Relaxed point defects in RuGe2 (C2/m)

Each is one defect in a periodic cell, named by the atoms that it adds and removes. Nearby atoms may have rearranged, and its site needn't be the most stable one. Unless it was free, the lattice is the bulk crystal's, which may come from another functional.

Sb in place of one Ru atom (Ge48Ru23Sb), relaxed in r2SCAN:
72
Lattice="0 9.2737 0 -8.2034 -4.6368 6.7453 1.592 0 13.4229" pbc="T T T"
Ge -3.015 0 3.087
Ge -3.068 3.082 3.117
Ge -3.068 6.192 3.117
Ge -0.709 3.12 3.576
Ge -0.709 6.154 3.576
Ge -0.775 0 3.911
Ru -4.353 0 5.398
Ru 0.146 1.664 5.409
Ru -4.35 3.087 5.372
Ru 0.144 4.637 5.371
Ru -4.35 6.187 5.372
Ru 0.146 7.61 5.409
Ge -6.912 -3.008 5.852
Ge -6.912 3.008 5.852
Ge -2.396 -1.561 6.03
Ge -2.396 1.561 6.03
Ge -2.367 4.637 5.984
Ge -6.893 0 6.055
Ge -4.84 4.637 7.347
Ge -0.505 0 7.419
Ge -0.529 3.101 7.444
Ge -0.529 6.173 7.444
Ge -5.037 -1.54 7.462
Ge -5.037 1.54 7.462
Ru -7.57 -1.539 8.058
Ru -3.084 0 8.064
Ru -7.57 1.539 8.058
Ru -3.06 3.066 8.068
Ru -3.06 6.208 8.068
Sb -7.361 4.637 8.336
Ge -2.231 -1.52 9.841
Ge -2.231 1.52 9.841
Ge -2.239 4.637 9.823
Ge -6.731 0 9.868
Ge -6.663 -2.813 10.101
Ge -6.663 2.813 10.101
Ge -4.368 0 10.344
Ge 0.123 1.559 10.277
Ge -4.319 3.067 10.331
Ge 0.121 4.637 10.279
Ge -4.319 6.207 10.331
Ge 0.123 7.715 10.277
Ru 0.897 0 12.04
Ru -3.515 -1.527 12.115
Ru -3.515 1.527 12.115
Ru 0.944 3.108 12.054
Ru -3.547 4.637 12.09
Ru 0.944 6.166 12.054
Ge -1.59 0 12.679
Ge -1.618 3.108 12.697
Ge -1.618 6.166 12.697
Ge -6.065 -1.507 12.755
Ge -6.065 1.507 12.755
Ge -6.129 4.637 12.759
Ge 0.214 1.638 14.025
Ge 0.214 7.636 14.025
Ge -4.235 3.086 14.148
Ge 0.275 4.637 14.147
Ge -4.235 6.188 14.148
Ge -4.211 0 14.166
Ru -6.767 -3.067 14.791
Ru -2.273 -1.55 14.778
Ru -6.782 0 14.795
Ru -2.273 1.55 14.778
Ru -6.767 3.067 14.791
Ru -2.301 4.637 14.78
Ge -5.931 -1.54 16.549
Ge -5.931 1.54 16.549
Ge -5.977 4.637 16.544
Ge -3.571 -1.518 17.027
Ge -3.571 1.518 17.027
Ge -3.596 4.637 17.017

Sb in place of one Ge atom (Ge47Ru24Sb), relaxed in r2SCAN:
72
Lattice="0 9.2737 0 -8.2034 -4.6368 6.7453 1.592 0 13.4229" pbc="T T T"
Ge -3.033 0 3.12
Ge -3.03 3.085 3.118
Ge -3.03 6.188 3.118
Ge -0.677 0 3.616
Ge -0.672 3.096 3.606
Ge -0.672 6.178 3.606
Ru -4.336 0 5.385
Ru 0.164 1.549 5.374
Ru -4.326 3.07 5.372
Ru 0.164 4.637 5.372
Ru -4.326 6.204 5.372
Ru 0.164 7.725 5.374
Ge -6.923 -3.048 5.981
Ge -2.374 -1.537 6.004
Ge -6.895 0 6.016
Ge -2.374 1.537 6.004
Ge -6.923 3.048 5.981
Ge -2.36 4.637 5.991
Ge -5.019 -1.506 7.448
Ge -0.516 0 7.438
Ge -5.019 1.506 7.448
Ge -0.512 3.085 7.436
Ge -0.512 6.189 7.436
Sb -5.038 4.637 7.486
Ru -7.572 -1.546 8.085
Ru -3.061 0 8.075
Ru -7.572 1.546 8.085
Ru -3.031 3.051 8.073
Ru -7.619 4.637 8.115
Ru -3.031 6.222 8.073
Ge -2.24 4.637 9.841
Ge -6.756 -3.077 9.874
Ge -2.229 -1.533 9.857
Ge -6.742 0 9.857
Ge -2.229 1.533 9.857
Ge -6.756 3.077 9.874
Ge -4.376 0 10.334
Ge 0.133 1.542 10.31
Ge -4.376 3.077 10.345
Ge 0.121 4.637 10.301
Ge -4.376 6.197 10.345
Ge 0.133 7.732 10.31
Ru -3.541 -1.544 12.103
Ru 0.959 0 12.088
Ru -3.541 1.544 12.103
Ru 0.946 3.1 12.077
Ru -3.544 4.637 12.096
Ru 0.946 6.173 12.077
Ge -6.086 -1.545 12.743
Ge -1.589 0 12.725
Ge -6.086 1.545 12.743
Ge -1.593 3.094 12.718
Ge -6.088 4.637 12.738
Ge -1.593 6.18 12.718
Ge 0.263 1.551 14.141
Ge 0.271 4.637 14.146
Ge 0.263 7.722 14.141
Ge -4.226 0 14.156
Ge -4.226 3.093 14.16
Ge -4.226 6.181 14.16
Ru -6.768 -3.092 14.799
Ru -2.274 -1.547 14.777
Ru -6.774 0 14.795
Ru -2.274 1.547 14.777
Ru -6.768 3.092 14.799
Ru -2.274 4.637 14.779
Ge -5.942 -1.542 16.562
Ge -5.942 1.542 16.562
Ge -5.933 4.637 16.566
Ge -3.577 -1.538 17.028
Ge -3.577 1.538 17.028
Ge -3.565 4.637 17.034

One interstitial H atom (Ge12HRu6), relaxed in r2SCAN with the lattice free:
19
Lattice="-8.9559 0 0.0482 -13.4338 -4.707 0.0724 -3.6967 0 6.7915" pbc="T T T"
Ge -14.764 -3.069 0.704
Ge -10.286 -1.649 0.68
Ge -5.77 -0.005 0.738
Ru -17.286 -3.125 1.42
Ru -12.808 -1.592 1.396
Ru -8.321 -0.005 1.362
H -9.851 -0.005 1.971
Ge -3.1 -0.005 3.119
Ge -12.006 -3.159 3.183
Ge -7.528 -1.558 3.159
Ge -18.587 -3.134 3.713
Ge -14.109 -1.583 3.689
Ge -9.735 -0.005 3.857
Ru -8.792 -1.576 5.446
Ru -4.332 -0.005 5.421
Ru -13.27 -3.141 5.47
Ge -15.83 -3.153 6.113
Ge -11.352 -1.564 6.089
Ge -6.855 -0.005 6.077
